Relaxed surfaces of Hf2Zr2O (P4/mmm)

Miller indices refer to the conventional cell with roughly a = 4.6 Å, c = 4.4 Å. A slab's termination, or an adsorbate's site, needn't be the most stable one. Unless it was free, the lattice is the bulk crystal's, which may come from another functional.

A (100) slab (6 Hf, 3 O and 6 Zr atoms), relaxed in r2SCAN with the first 5 atoms held:
15
Lattice="4.44 0 0 0 4.562 0 0 0 26.405" pbc="T T F"
Zr 2.22 0 12.062
Hf 0 2.281 12.062
Hf 0 0 14.343
O 2.22 0 14.343
Zr 2.22 2.281 14.343
Zr 2.22 0 7.595
Hf 0 2.281 7.604
Hf 0 0 9.725
O 2.22 0 9.836
Zr 2.22 2.281 9.752
Zr 2.22 0 16.617
Hf 0 2.281 16.666
Hf 0 0 18.752
Zr 2.22 2.281 18.796
O 2.22 0 19.075

A (001) slab (8 Hf, 4 O and 8 Zr atoms), relaxed in r2SCAN with the first 10 atoms held:
20
Lattice="4.562 0 0 0 4.562 0 0 0 30.54" pbc="T T F"
Hf 0 0 11.94
Hf 2.281 2.281 11.94
O 0 0 14.16
Zr 2.281 0 14.16
Zr 0 2.281 14.16
Hf 0 0 16.38
Hf 2.281 2.281 16.38
O 0 0 18.6
Zr 2.281 0 18.6
Zr 0 2.281 18.6
Hf 0 0 7.613
Hf 2.281 2.281 7.568
Zr 2.281 0 9.689
Zr 0 2.281 9.689
O 0 0 9.763
Hf 0 0 20.811
Hf 2.281 2.281 20.837
Zr 2.281 0 22.908
Zr 0 2.281 22.908
O 0 0 23.195

A (111) slab (24 Hf, 12 O and 24 Zr atoms), relaxed in r2SCAN:
60
Lattice="6.366 0 0 0.1725 11.124 0 0 0 30.6585" pbc="T T F"
O 4.802 0.913 7.908
Hf 3.204 1.844 8.751
Zr 0.079 1.87 8.776
Zr 1.634 4.579 8.818
Zr 4.95 10.139 8.817
Hf 4.917 4.669 8.916
Hf 0.151 7.409 8.872
Zr 3.347 7.45 8.876
Hf 1.814 10.089 8.952
O 1.718 2.717 10.098
O 4.997 8.306 10.142
Hf 1.8 6.424 11.321
Zr 1.707 0.852 11.389
Hf 4.904 0.862 11.435
Hf 0.157 3.648 11.395
Zr 3.349 3.656 11.378
Zr 4.977 6.432 11.425
Zr 0.247 9.216 11.436
Hf 3.427 9.207 11.429
O 4.983 4.551 12.728
O 1.892 10.117 12.75
Hf 1.804 2.68 14.012
Zr 4.983 2.681 14.021
Zr 0.257 5.456 14.016
Hf 3.441 5.452 14.021
Zr 1.886 8.238 14.018
Hf 5.072 8.247 14.035
Hf 0.343 11.036 14.021
Zr 3.528 11.037 14.019
O 4.99 0.812 15.342
O 1.893 6.368 15.316
Zr 0.261 1.723 16.642
Hf 3.442 1.727 16.637
Zr 1.9 4.498 16.638
Hf 5.08 4.499 16.647
Hf 0.347 7.267 16.638
Zr 3.528 7.267 16.639
Hf 1.984 10.057 16.623
Zr 5.17 10.065 16.64
O 1.9 2.628 17.93
O 5.164 8.187 17.909
Zr 1.906 0.747 19.233
Hf 1.98 6.317 19.223
Zr 0.444 9.088 19.222
Hf 3.629 9.096 19.229
Hf 5.084 0.756 19.338
Hf 0.361 3.531 19.263
Zr 3.534 3.523 19.281
Zr 5.176 6.328 19.269
O 2.059 9.997 20.517
O 5.165 4.462 20.561
Hf 1.967 2.51 21.743
Hf 5.242 8.214 21.707
Zr 5.249 2.601 21.841
Zr 2.106 8.164 21.841
Hf 0.539 10.894 21.786
Zr 3.709 10.853 21.783
Zr 0.439 5.309 21.882
Hf 3.679 5.335 21.907
O 2.081 6.266 22.751
